Relaxed structures from a DFT study of an adlayer of CHC on Si-terminated MnP-type RhSi(011) (axes b < a < c)

They can include metastable forms and reference structures, such as a clean host or a free molecule. Learned potentials proposed many of the starting structures, and made any amorphous part.

A slab (C2HRh48Si48), relaxed in rev-vdW-DF2 with the first 48 atoms held:
99
Lattice="13.2151 0 0 -5.5688 11.9845 0 0 0 25" pbc="T T F"
Si 12.645 1.027 6
Si 5.431 1.414 6
Si 7.949 4.023 6
Si 0.735 4.41 6
Si 3.253 7.019 6
Si 9.255 7.406 6
Si -1.443 10.016 6
Si 4.559 10.403 6
Rh 10.353 0.718 6.726
Rh 1.421 2.201 6.726
Rh 5.657 3.714 6.726
Rh 9.94 5.197 6.726
Rh 0.961 6.71 6.726
Rh 5.244 8.194 6.726
Rh -3.735 9.707 6.726
Rh 0.548 11.19 6.726
Rh 3.475 0.243 6.992
Rh 7.711 1.756 6.992
Rh -1.221 3.239 6.992
Rh 3.015 4.752 6.992
Rh 7.298 6.235 6.992
Rh -1.681 7.748 6.992
Rh 2.602 9.231 6.992
Rh 6.838 10.744 6.992
Si 3.701 2.543 7.718
Si 9.702 2.93 7.718
Si -0.995 5.539 7.718
Si 5.006 5.926 7.718
Si 7.524 8.535 7.718
Si 0.31 8.922 7.718
Si 2.828 11.531 7.718
Si -4.386 11.918 7.718
Si 0.161 2.173 8.795
Si 6.162 2.559 8.795
Si 8.68 5.169 8.795
Si 1.466 5.556 8.795
Si 3.984 8.165 8.795
Si -3.23 8.552 8.795
Si -0.712 11.161 8.795
Si 5.289 11.548 8.795
Rh 6.848 0.35 9.521
Rh 11.084 1.863 9.521
Rh 2.152 3.346 9.521
Rh 6.388 4.859 9.521
Rh -2.544 6.343 9.521
Rh 1.692 7.856 9.521
Rh 5.975 9.339 9.521
Rh -3.004 10.852 9.521
Rh 4.224 1.396 9.73
Rh 8.454 2.932 9.75
Rh 3.743 5.917 9.734
Rh 8.051 7.387 9.733
Rh -0.951 8.918 9.74
Rh 3.352 10.383 9.729
Rh 7.568 11.907 9.734
Rh -0.457 4.418 9.761
Si 9.127 0.705 10.483
Si 1.932 1.082 10.473
Si 4.419 3.706 10.485
Si 10.467 4.079 10.481
Si -0.255 6.723 10.482
Si 5.756 7.072 10.478
Si 8.254 9.692 10.476
Si 1.072 10.066 10.466
Si -2.382 9.757 11.649
Si 5.621 0.469 11.666
Si 11.698 0.768 11.659
Si 0.91 3.449 11.67
Si 6.981 3.775 11.654
Si 9.48 6.41 11.682
Si 2.26 6.788 11.677
Si 4.746 9.438 11.658
Rh 3.318 0.151 12.245
Rh -1.665 7.548 12.23
Rh 2.453 9.15 12.249
Rh 7.712 1.572 12.265
Rh -1.4 3.119 12.251
Rh 2.994 4.575 12.268
Rh 7.144 6.144 12.255
Rh 6.842 10.548 12.261
Rh 0.719 1.145 12.489
Rh 5.002 2.637 12.506
Rh 9.206 4.13 12.487
Rh 0.263 5.6 12.513
Rh 4.527 7.146 12.485
Rh 8.845 8.603 12.484
Rh -0.16 10.142 12.459
Rh 4.14 11.607 12.496
Si 2.704 2.33 13.04
Si 5.232 4.945 13.04
Si 6.536 8.314 13.032
Si -4.145 10.914 13.032
Si 1.832 11.315 13.043
Si 9.941 1.907 13.072
Si 0.608 8.022 13.243
Si -2.09 5.118 13.326
C -1.147 6.472 14.005
C 0.121 6.772 14.519
H 0.575 6.32 15.406

A slab (C2HRh48Si48), relaxed in rev-vdW-DF2 with the first 48 atoms held:
99
Lattice="13.2151 0 0 -5.5688 11.9845 0 0 0 25" pbc="T T F"
Si 12.645 1.027 6
Si 5.431 1.414 6
Si 7.949 4.023 6
Si 0.735 4.41 6
Si 3.253 7.019 6
Si 9.255 7.406 6
Si -1.443 10.016 6
Si 4.559 10.403 6
Rh 10.353 0.718 6.726
Rh 1.421 2.201 6.726
Rh 5.657 3.714 6.726
Rh 9.94 5.197 6.726
Rh 0.961 6.71 6.726
Rh 5.244 8.194 6.726
Rh -3.735 9.707 6.726
Rh 0.548 11.19 6.726
Rh 3.475 0.243 6.992
Rh 7.711 1.756 6.992
Rh -1.221 3.239 6.992
Rh 3.015 4.752 6.992
Rh 7.298 6.235 6.992
Rh -1.681 7.748 6.992
Rh 2.602 9.231 6.992
Rh 6.838 10.744 6.992
Si 3.701 2.543 7.718
Si 9.702 2.93 7.718
Si -0.995 5.539 7.718
Si 5.006 5.926 7.718
Si 7.524 8.535 7.718
Si 0.31 8.922 7.718
Si 2.828 11.531 7.718
Si -4.386 11.918 7.718
Si 0.161 2.173 8.795
Si 6.162 2.559 8.795
Si 8.68 5.169 8.795
Si 1.466 5.556 8.795
Si 3.984 8.165 8.795
Si -3.23 8.552 8.795
Si -0.712 11.161 8.795
Si 5.289 11.548 8.795
Rh 6.848 0.35 9.521
Rh 11.084 1.863 9.521
Rh 2.152 3.346 9.521
Rh 6.388 4.859 9.521
Rh -2.544 6.343 9.521
Rh 1.692 7.856 9.521
Rh 5.975 9.339 9.521
Rh -3.004 10.852 9.521
Rh 4.222 1.397 9.73
Rh 8.446 2.925 9.737
Rh -0.457 4.407 9.748
Rh 3.744 5.92 9.731
Rh 8.052 7.388 9.73
Rh 3.354 10.387 9.738
Rh 7.57 11.906 9.735
Rh -0.956 8.91 9.778
Si 9.128 0.711 10.488
Si 1.934 1.076 10.48
Si 4.423 3.706 10.481
Si 10.458 4.084 10.475
Si -0.283 6.725 10.481
Si 5.754 7.075 10.477
Si 8.255 9.693 10.481
Si 1.08 10.066 10.47
Si 5.627 0.486 11.662
Si 11.707 0.782 11.666
Si 0.907 3.425 11.662
Si 6.992 3.787 11.655
Si 9.491 6.434 11.669
Si 2.277 6.814 11.678
Si 4.766 9.461 11.661
Si -2.376 9.766 11.662
Rh -1.403 3.139 12.247
Rh 2.995 4.587 12.247
Rh 7.151 6.16 12.25
Rh 3.328 0.163 12.26
Rh 7.716 1.586 12.27
Rh 2.479 9.166 12.279
Rh 6.854 10.562 12.274
Rh 0.276 5.603 12.433
Rh -1.669 7.57 12.379
Rh 0.725 1.155 12.504
Rh 5.008 2.651 12.509
Rh 9.215 4.147 12.47
Rh 4.538 7.166 12.494
Rh 8.854 8.618 12.495
Rh -0.147 10.164 12.455
Rh 4.149 11.628 12.506
Si 2.716 2.341 13.04
Si 5.233 4.96 13.029
Si 6.547 8.324 13.037
Si -4.134 10.927 13.045
Si 9.945 1.94 13.067
Si 1.839 11.348 13.051
Si -2.051 5.205 13.264
Si 0.687 8.088 13.272
C -0.357 6.842 14.022
C -1.644 6.549 14.477
H -2.156 7.037 15.313

A slab (C2HRh48Si48), relaxed in rev-vdW-DF2 with the first 48 atoms held:
99
Lattice="13.2151 0 0 -5.5688 11.9845 0 0 0 25" pbc="T T F"
Si 12.645 1.027 6
Si 5.431 1.414 6
Si 7.949 4.023 6
Si 0.735 4.41 6
Si 3.253 7.019 6
Si 9.255 7.406 6
Si -1.443 10.016 6
Si 4.559 10.403 6
Rh 10.353 0.718 6.726
Rh 1.421 2.201 6.726
Rh 5.657 3.714 6.726
Rh 9.94 5.197 6.726
Rh 0.961 6.71 6.726
Rh 5.244 8.194 6.726
Rh -3.735 9.707 6.726
Rh 0.548 11.19 6.726
Rh 3.475 0.243 6.992
Rh 7.711 1.756 6.992
Rh -1.221 3.239 6.992
Rh 3.015 4.752 6.992
Rh 7.298 6.235 6.992
Rh -1.681 7.748 6.992
Rh 2.602 9.231 6.992
Rh 6.838 10.744 6.992
Si 3.701 2.543 7.718
Si 9.702 2.93 7.718
Si -0.995 5.539 7.718
Si 5.006 5.926 7.718
Si 7.524 8.535 7.718
Si 0.31 8.922 7.718
Si 2.828 11.531 7.718
Si -4.386 11.918 7.718
Si 0.161 2.173 8.795
Si 6.162 2.559 8.795
Si 8.68 5.169 8.795
Si 1.466 5.556 8.795
Si 3.984 8.165 8.795
Si -3.23 8.552 8.795
Si -0.712 11.161 8.795
Si 5.289 11.548 8.795
Rh 6.848 0.35 9.521
Rh 11.084 1.863 9.521
Rh 2.152 3.346 9.521
Rh 6.388 4.859 9.521
Rh -2.544 6.343 9.521
Rh 1.692 7.856 9.521
Rh 5.975 9.339 9.521
Rh -3.004 10.852 9.521
Rh 4.224 1.396 9.727
Rh 8.448 2.928 9.74
Rh -0.465 4.4 9.736
Rh 3.743 5.92 9.733
Rh 8.053 7.387 9.73
Rh -0.95 8.914 9.741
Rh 3.351 10.386 9.739
Rh 7.569 11.909 9.731
Si 9.131 0.712 10.488
Si 1.932 1.083 10.473
Si 4.424 3.707 10.485
Si 10.462 4.081 10.497
Si -0.273 6.711 10.492
Si 5.757 7.076 10.476
Si 8.252 9.694 10.475
Si 1.071 10.063 10.47
Si 5.628 0.486 11.664
Si 11.701 0.801 11.661
Si 0.914 3.46 11.662
Si 7.004 3.792 11.659
Si 9.494 6.432 11.69
Si 2.262 6.799 11.68
Si 4.75 9.46 11.664
Si -2.379 9.769 11.652
Rh 3.325 0.167 12.248
Rh 7.721 1.589 12.27
Rh -1.393 3.157 12.26
Rh 3.01 4.585 12.263
Rh 7.151 6.164 12.253
Rh -1.635 7.562 12.301
Rh 2.46 9.161 12.276
Rh 6.848 10.569 12.259
Rh 0.723 1.166 12.492
Rh 5.015 2.65 12.51
Rh 9.225 4.157 12.505
Rh 0.284 5.627 12.489
Rh 4.532 7.165 12.484
Rh 8.852 8.619 12.488
Rh -0.159 10.156 12.46
Rh 4.151 11.634 12.507
Si 2.713 2.346 13.036
Si 5.243 4.961 13.033
Si 6.542 8.332 13.029
Si -4.14 10.932 13.029
Si 1.839 11.341 13.041
Si 9.953 1.949 13.083
Si -2.048 5.262 13.293
Si 0.638 8.048 13.272
C -0.495 6.906 14.077
C -1.174 5.939 14.781
H -1.019 5.66 15.829

A slab (C8H4Rh48Si48), relaxed in rev-vdW-DF2 with the first 48 atoms held:
108
Lattice="13.2151 0 0 -5.5688 11.9845 0 0 0 25" pbc="T T F"
Si 12.645 1.027 6
Si 5.431 1.414 6
Si 7.949 4.023 6
Si 0.735 4.41 6
Si 3.253 7.019 6
Si 9.255 7.406 6
Si -1.443 10.016 6
Si 4.559 10.403 6
Rh 10.353 0.718 6.726
Rh 1.421 2.201 6.726
Rh 5.657 3.714 6.726
Rh 9.94 5.197 6.726
Rh 0.961 6.71 6.726
Rh 5.244 8.194 6.726
Rh -3.735 9.707 6.726
Rh 0.548 11.19 6.726
Rh 3.475 0.243 6.992
Rh 7.711 1.756 6.992
Rh -1.221 3.239 6.992
Rh 3.015 4.752 6.992
Rh 7.298 6.235 6.992
Rh -1.681 7.748 6.992
Rh 2.602 9.231 6.992
Rh 6.838 10.744 6.992
Si 3.701 2.543 7.718
Si 9.702 2.93 7.718
Si -0.995 5.539 7.718
Si 5.006 5.926 7.718
Si 7.524 8.535 7.718
Si 0.31 8.922 7.718
Si 2.828 11.531 7.718
Si -4.386 11.918 7.718
Si 0.161 2.173 8.795
Si 6.162 2.559 8.795
Si 8.68 5.169 8.795
Si 1.466 5.556 8.795
Si 3.984 8.165 8.795
Si -3.23 8.552 8.795
Si -0.712 11.161 8.795
Si 5.289 11.548 8.795
Rh 6.848 0.35 9.521
Rh 11.084 1.863 9.521
Rh 2.152 3.346 9.521
Rh 6.388 4.859 9.521
Rh -2.544 6.343 9.521
Rh 1.692 7.856 9.521
Rh 5.975 9.339 9.521
Rh -3.004 10.852 9.521
Rh 4.243 1.414 9.761
Rh 8.447 2.936 9.761
Rh -0.453 4.41 9.761
Rh 3.751 5.932 9.761
Rh 8.066 7.407 9.761
Rh -0.945 8.928 9.761
Rh 3.37 10.403 9.761
Rh 7.574 11.924 9.761
Si 9.128 0.725 10.472
Si 1.962 1.072 10.464
Si 4.432 3.721 10.472
Si 10.481 4.068 10.464
Si -0.263 6.717 10.472
Si 5.785 7.065 10.464
Si 8.255 9.713 10.472
Si 1.089 10.061 10.464
Si 11.616 0.725 11.648
Si 6.92 3.721 11.648
Si 2.224 6.717 11.648
Si -2.472 9.714 11.648
Si 5.644 0.398 11.685
Si 0.948 3.394 11.685
Si 9.467 6.39 11.685
Si 4.771 9.386 11.685
Rh 3.307 0.072 12.227
Rh 7.703 1.531 12.221
Rh -1.389 3.069 12.227
Rh 3.007 4.527 12.221
Rh 7.13 6.065 12.227
Rh -1.689 7.523 12.221
Rh 2.434 9.06 12.227
Rh 6.83 10.519 12.221
Rh 0.67 1.093 12.44
Rh 9.19 4.089 12.44
Rh 4.494 7.085 12.44
Rh -0.203 10.081 12.44
Rh 4.934 2.551 12.489
Rh 0.238 5.547 12.489
Rh 8.757 8.543 12.489
Rh 4.061 11.539 12.489
Si 9.982 1.957 13.237
Si 5.286 4.954 13.237
Si 0.59 7.949 13.237
Si -4.106 10.946 13.237
Si 2.586 2.029 13.341
Si -2.11 5.025 13.341
Si 6.409 8.021 13.341
Si 1.713 11.018 13.34
C 8.214 0.421 13.98
C 3.518 3.418 13.98
C -1.178 6.413 13.98
C 7.341 9.41 13.98
C 9.478 0.716 14.511
C 4.782 3.712 14.511
C 0.087 6.709 14.51
C 8.605 9.705 14.511
H 9.931 0.252 15.392
H 5.234 3.248 15.392
H 0.538 6.246 15.393
H -4.157 9.24 15.392

A slab (C8H4Rh48Si48), relaxed in rev-vdW-DF2 with the first 48 atoms held:
108
Lattice="13.2151 0 0 -5.5688 11.9845 0 0 0 25" pbc="T T F"
Si 12.645 1.027 6
Si 5.431 1.414 6
Si 7.949 4.023 6
Si 0.735 4.41 6
Si 3.253 7.019 6
Si 9.255 7.406 6
Si -1.443 10.016 6
Si 4.559 10.403 6
Rh 10.353 0.718 6.726
Rh 1.421 2.201 6.726
Rh 5.657 3.714 6.726
Rh 9.94 5.197 6.726
Rh 0.961 6.71 6.726
Rh 5.244 8.194 6.726
Rh -3.735 9.707 6.726
Rh 0.548 11.19 6.726
Rh 3.475 0.243 6.992
Rh 7.711 1.756 6.992
Rh -1.221 3.239 6.992
Rh 3.015 4.752 6.992
Rh 7.298 6.235 6.992
Rh -1.681 7.748 6.992
Rh 2.602 9.231 6.992
Rh 6.838 10.744 6.992
Si 3.701 2.543 7.718
Si 9.702 2.93 7.718
Si -0.995 5.539 7.718
Si 5.006 5.926 7.718
Si 7.524 8.535 7.718
Si 0.31 8.922 7.718
Si 2.828 11.531 7.718
Si -4.386 11.918 7.718
Si 0.161 2.173 8.795
Si 6.162 2.559 8.795
Si 8.68 5.169 8.795
Si 1.466 5.556 8.795
Si 3.984 8.165 8.795
Si -3.23 8.552 8.795
Si -0.712 11.161 8.795
Si 5.289 11.548 8.795
Rh 6.848 0.35 9.521
Rh 11.084 1.863 9.521
Rh 2.152 3.346 9.521
Rh 6.388 4.859 9.521
Rh -2.544 6.343 9.521
Rh 1.692 7.856 9.521
Rh 5.975 9.339 9.521
Rh -3.004 10.852 9.521
Rh 4.239 1.409 9.761
Rh 8.447 2.94 9.761
Rh -0.456 4.41 9.762
Rh 3.755 5.939 9.762
Rh 8.062 7.401 9.761
Rh -0.945 8.932 9.761
Rh 3.367 10.402 9.762
Rh 7.578 11.931 9.762
Si 9.128 0.728 10.471
Si 1.945 1.095 10.471
Si 4.403 3.727 10.464
Si 10.48 4.066 10.464
Si -0.263 6.72 10.471
Si 5.769 7.087 10.471
Si 8.226 9.719 10.464
Si 1.088 10.058 10.464
Si 5.638 0.376 11.668
Si 11.62 0.727 11.664
Si 0.895 3.354 11.664
Si 6.921 3.773 11.668
Si 9.461 6.368 11.668
Si 2.229 6.72 11.664
Si 4.718 9.347 11.664
Si -2.471 9.765 11.668
Rh 3.292 0.132 12.21
Rh 7.688 1.543 12.21
Rh -1.411 3.064 12.24
Rh 2.937 4.505 12.24
Rh 7.115 6.124 12.21
Rh -1.704 7.535 12.21
Rh 2.412 9.056 12.24
Rh 6.76 10.498 12.241
Rh 4.978 2.556 12.44
Rh 9.175 4.094 12.44
Rh 8.802 8.548 12.44
Rh -0.217 10.086 12.44
Rh 0.677 1.034 12.483
Rh 0.216 5.544 12.483
Rh 4.5 7.027 12.483
Rh 4.039 11.536 12.483
Si 9.955 1.954 13.231
Si 2.709 2.361 13.231
Si 0.562 7.946 13.231
Si 6.532 8.353 13.231
Si 5.013 4.683 13.348
Si -2.125 5.023 13.347
Si -4.379 10.675 13.348
Si 1.698 11.013 13.349
C 2.07 0.118 13.968
C 8.189 0.429 13.968
C 5.893 6.111 13.968
C -1.201 6.421 13.968
C 9.46 0.704 14.498
C 1.785 1.386 14.498
C 0.069 6.698 14.499
C 5.608 7.379 14.498
H 9.911 0.229 15.374
H 1.164 1.594 15.374
H 0.518 6.224 15.376
H 4.987 7.588 15.374

A slab (C8H4Rh48Si48), relaxed in rev-vdW-DF2 with the first 48 atoms held:
108
Lattice="13.2151 0 0 -5.5688 11.9845 0 0 0 25" pbc="T T F"
Si 12.645 1.027 6
Si 5.431 1.414 6
Si 7.949 4.023 6
Si 0.735 4.41 6
Si 3.253 7.019 6
Si 9.255 7.406 6
Si -1.443 10.016 6
Si 4.559 10.403 6
Rh 10.353 0.718 6.726
Rh 1.421 2.201 6.726
Rh 5.657 3.714 6.726
Rh 9.94 5.197 6.726
Rh 0.961 6.71 6.726
Rh 5.244 8.194 6.726
Rh -3.735 9.707 6.726
Rh 0.548 11.19 6.726
Rh 3.475 0.243 6.992
Rh 7.711 1.756 6.992
Rh -1.221 3.239 6.992
Rh 3.015 4.752 6.992
Rh 7.298 6.235 6.992
Rh -1.681 7.748 6.992
Rh 2.602 9.231 6.992
Rh 6.838 10.744 6.992
Si 3.701 2.543 7.718
Si 9.702 2.93 7.718
Si -0.995 5.539 7.718
Si 5.006 5.926 7.718
Si 7.524 8.535 7.718
Si 0.31 8.922 7.718
Si 2.828 11.531 7.718
Si -4.386 11.918 7.718
Si 0.161 2.173 8.795
Si 6.162 2.559 8.795
Si 8.68 5.169 8.795
Si 1.466 5.556 8.795
Si 3.984 8.165 8.795
Si -3.23 8.552 8.795
Si -0.712 11.161 8.795
Si 5.289 11.548 8.795
Rh 6.848 0.35 9.521
Rh 11.084 1.863 9.521
Rh 2.152 3.346 9.521
Rh 6.388 4.859 9.521
Rh -2.544 6.343 9.521
Rh 1.692 7.856 9.521
Rh 5.975 9.339 9.521
Rh -3.004 10.852 9.521
Rh -0.952 8.921 9.746
Rh 3.37 10.391 9.747
Rh 4.242 1.416 9.757
Rh 8.44 2.927 9.799
Rh -0.45 4.417 9.773
Rh 3.754 5.932 9.763
Rh 8.064 7.408 9.761
Rh 7.576 11.928 9.762
Si 9.102 0.725 10.47
Si 1.963 1.074 10.463
Si 4.436 3.721 10.48
Si 10.485 4.066 10.466
Si -0.261 6.723 10.477
Si 5.787 7.059 10.468
Si 8.258 9.715 10.47
Si 1.078 10.065 10.453
Si 11.632 0.754 11.649
Si -2.463 9.727 11.649
Si 5.649 0.422 11.668
Si 0.97 3.418 11.69
Si 6.925 3.727 11.66
Si 9.469 6.408 11.674
Si 2.234 6.731 11.654
Si 4.772 9.364 11.681
Rh 3.312 0.09 12.229
Rh 3.023 4.54 12.232
Rh 7.139 6.074 12.235
Rh -1.685 7.534 12.225
Rh 2.433 9.085 12.21
Rh 6.827 10.536 12.21
Rh -1.362 3.092 12.255
Rh 0.681 1.115 12.444
Rh 7.693 1.543 12.368
Rh 9.202 4.108 12.443
Rh -0.198 10.094 12.421
Rh 4.073 11.542 12.414
Rh 4.947 2.565 12.506
Rh 0.25 5.572 12.499
Rh 4.498 7.092 12.451
Rh 8.761 8.558 12.49
Si 0.6 7.989 13.241
Si -4.106 10.959 13.225
Si 2.602 2.048 13.34
Si 10.071 2.019 13.262
Si 5.296 4.965 13.252
Si -2.108 5.096 13.309
Si 6.418 8.028 13.344
Si 1.746 11.126 13.257
C 9.01 0.789 14.011
C 3.528 3.428 13.998
C -1.164 6.448 13.996
C 7.339 9.429 13.971
C 7.716 0.506 14.452
C 4.79 3.729 14.531
C 0.1 6.748 14.519
C 8.6 9.728 14.506
H 7.194 1.003 15.276
H 5.235 3.275 15.421
H 0.554 6.294 15.405
H -4.166 9.271 15.393

A slab (C8H4Rh48Si48), relaxed in rev-vdW-DF2 with the first 48 atoms held:
108
Lattice="13.2151 0 0 -5.5688 11.9845 0 0 0 25" pbc="T T F"
Si 12.645 1.027 6
Si 5.431 1.414 6
Si 7.949 4.023 6
Si 0.735 4.41 6
Si 3.253 7.019 6
Si 9.255 7.406 6
Si -1.443 10.016 6
Si 4.559 10.403 6
Rh 10.353 0.718 6.726
Rh 1.421 2.201 6.726
Rh 5.657 3.714 6.726
Rh 9.94 5.197 6.726
Rh 0.961 6.71 6.726
Rh 5.244 8.194 6.726
Rh -3.735 9.707 6.726
Rh 0.548 11.19 6.726
Rh 3.475 0.243 6.992
Rh 7.711 1.756 6.992
Rh -1.221 3.239 6.992
Rh 3.015 4.752 6.992
Rh 7.298 6.235 6.992
Rh -1.681 7.748 6.992
Rh 2.602 9.231 6.992
Rh 6.838 10.744 6.992
Si 3.701 2.543 7.718
Si 9.702 2.93 7.718
Si -0.995 5.539 7.718
Si 5.006 5.926 7.718
Si 7.524 8.535 7.718
Si 0.31 8.922 7.718
Si 2.828 11.531 7.718
Si -4.386 11.918 7.718
Si 0.161 2.173 8.795
Si 6.162 2.559 8.795
Si 8.68 5.169 8.795
Si 1.466 5.556 8.795
Si 3.984 8.165 8.795
Si -3.23 8.552 8.795
Si -0.712 11.161 8.795
Si 5.289 11.548 8.795
Rh 6.848 0.35 9.521
Rh 11.084 1.863 9.521
Rh 2.152 3.346 9.521
Rh 6.388 4.859 9.521
Rh -2.544 6.343 9.521
Rh 1.692 7.856 9.521
Rh 5.975 9.339 9.521
Rh -3.004 10.852 9.521
Rh 4.236 1.4 9.748
Rh 3.745 5.933 9.748
Rh 8.449 2.94 9.76
Rh -0.458 4.409 9.762
Rh 8.056 7.392 9.8
Rh -0.943 8.931 9.762
Rh 3.369 10.405 9.761
Rh 7.583 11.937 9.774
Si 9.132 0.728 10.472
Si 1.949 1.101 10.477
Si 4.41 3.719 10.454
Si 10.483 4.065 10.469
Si -0.268 6.718 10.476
Si 5.776 7.067 10.468
Si 8.221 9.723 10.466
Si 1.088 10.06 10.461
Si 6.939 3.78 11.646
Si 5.643 0.388 11.668
Si 11.633 0.759 11.668
Si 0.906 3.374 11.673
Si 9.465 6.378 11.675
Si 2.211 6.711 11.658
Si 4.737 9.376 11.664
Si -2.455 9.775 11.657
Rh 3.298 0.139 12.216
Rh 7.701 1.552 12.212
Rh 2.965 4.516 12.226
Rh -1.701 7.547 12.219
Rh 2.427 9.062 12.228
Rh -1.405 3.084 12.259
Rh 7.122 6.115 12.346
Rh 6.769 10.534 12.27
Rh 4.987 2.564 12.423
Rh 9.185 4.109 12.449
Rh 4.498 7.043 12.416
Rh 8.81 8.566 12.438
Rh -0.204 10.093 12.443
Rh 0.694 1.058 12.494
Rh 0.219 5.555 12.496
Rh 4.058 11.556 12.491
Si 9.963 1.966 13.241
Si 2.74 2.389 13.24
Si 0.573 7.956 13.229
Si 5.107 4.765 13.256
Si 6.548 8.461 13.257
Si -4.315 10.708 13.314
Si 1.715 11.025 13.335
Si -2.116 5.045 13.357
C 2.098 0.144 13.987
C 8.197 0.44 13.973
C -1.195 6.442 13.985
C 5.888 6.978 14.004
C 6.191 5.688 14.445
C 9.461 0.724 14.512
C 1.816 1.414 14.51
C 0.073 6.724 14.512
H 6.869 5.429 15.264
H 9.906 0.251 15.392
H 1.204 1.625 15.391
H 0.524 6.26 15.394

A slab (C10H5Rh48Si48), relaxed in rev-vdW-DF2 with the first 48 atoms held:
111
Lattice="13.2151 0 0 -5.5688 11.9845 0 0 0 25" pbc="T T F"
Si 12.645 1.027 6
Si 5.431 1.414 6
Si 7.949 4.023 6
Si 0.735 4.41 6
Si 3.253 7.019 6
Si 9.255 7.406 6
Si -1.443 10.016 6
Si 4.559 10.403 6
Rh 10.353 0.718 6.726
Rh 1.421 2.201 6.726
Rh 5.657 3.714 6.726
Rh 9.94 5.197 6.726
Rh 0.961 6.71 6.726
Rh 5.244 8.194 6.726
Rh -3.735 9.707 6.726
Rh 0.548 11.19 6.726
Rh 3.475 0.243 6.992
Rh 7.711 1.756 6.992
Rh -1.221 3.239 6.992
Rh 3.015 4.752 6.992
Rh 7.298 6.235 6.992
Rh -1.681 7.748 6.992
Rh 2.602 9.231 6.992
Rh 6.838 10.744 6.992
Si 3.701 2.543 7.718
Si 9.702 2.93 7.718
Si -0.995 5.539 7.718
Si 5.006 5.926 7.718
Si 7.524 8.535 7.718
Si 0.31 8.922 7.718
Si 2.828 11.531 7.718
Si -4.386 11.918 7.718
Si 0.161 2.173 8.795
Si 6.162 2.559 8.795
Si 8.68 5.169 8.795
Si 1.466 5.556 8.795
Si 3.984 8.165 8.795
Si -3.23 8.552 8.795
Si -0.712 11.161 8.795
Si 5.289 11.548 8.795
Rh 6.848 0.35 9.521
Rh 11.084 1.863 9.521
Rh 2.152 3.346 9.521
Rh 6.388 4.859 9.521
Rh -2.544 6.343 9.521
Rh 1.692 7.856 9.521
Rh 5.975 9.339 9.521
Rh -3.004 10.852 9.521
Rh 4.244 1.414 9.76
Rh 8.454 2.942 9.776
Rh -0.458 4.414 9.77
Rh 3.751 5.928 9.759
Rh 8.058 7.397 9.816
Rh -0.943 8.928 9.767
Rh 3.37 10.405 9.759
Rh 7.572 11.925 9.762
Si 5.761 7.074 10.449
Si 9.129 0.725 10.482
Si 1.962 1.073 10.463
Si 4.422 3.716 10.468
Si 10.465 4.069 10.498
Si -0.265 6.721 10.482
Si 8.251 9.728 10.477
Si 1.09 10.063 10.466
Si 11.616 0.734 11.647
Si 6.914 3.7 11.592
Si 2.244 6.734 11.638
Si -2.455 9.722 11.647
Si 5.662 0.404 11.688
Si 0.941 3.392 11.681
Si 9.521 6.419 11.655
Si 4.78 9.416 11.671
Rh 3.319 0.08 12.225
Rh 7.714 1.536 12.239
Rh -1.39 3.079 12.239
Rh 2.996 4.53 12.213
Rh 2.458 9.07 12.226
Rh -1.655 7.539 12.265
Rh 6.845 10.531 12.252
Rh 0.671 1.095 12.442
Rh 7.193 6.022 12.368
Rh 4.521 7.085 12.443
Rh 4.937 2.559 12.49
Rh 0.271 5.559 12.49
Rh 8.765 8.549 12.473
Rh -0.186 10.087 12.45
Rh 4.07 11.552 12.5
Rh 9.207 4.11 12.576
Si 5.22 4.94 13.211
Si 0.625 7.962 13.245
Si -4.085 10.948 13.237
Si 2.59 2.029 13.335
Si 10.006 1.957 13.261
Si -2.031 5.087 13.292
Si 6.397 8.127 13.287
Si 1.728 11.033 13.338
C 8.221 0.43 14.002
C 3.504 3.421 13.984
C -1.105 6.423 14.028
C 7.393 9.417 14.009
C 7.823 5.192 14.06
C 9.482 0.724 14.537
C 4.755 3.748 14.529
C 0.159 6.729 14.541
C 8.659 9.708 14.527
C 8.255 4.493 14.989
H 9.931 0.257 15.419
H 5.208 3.313 15.425
H 0.623 6.278 15.424
H -4.1 9.249 15.409
H 8.536 3.999 15.9
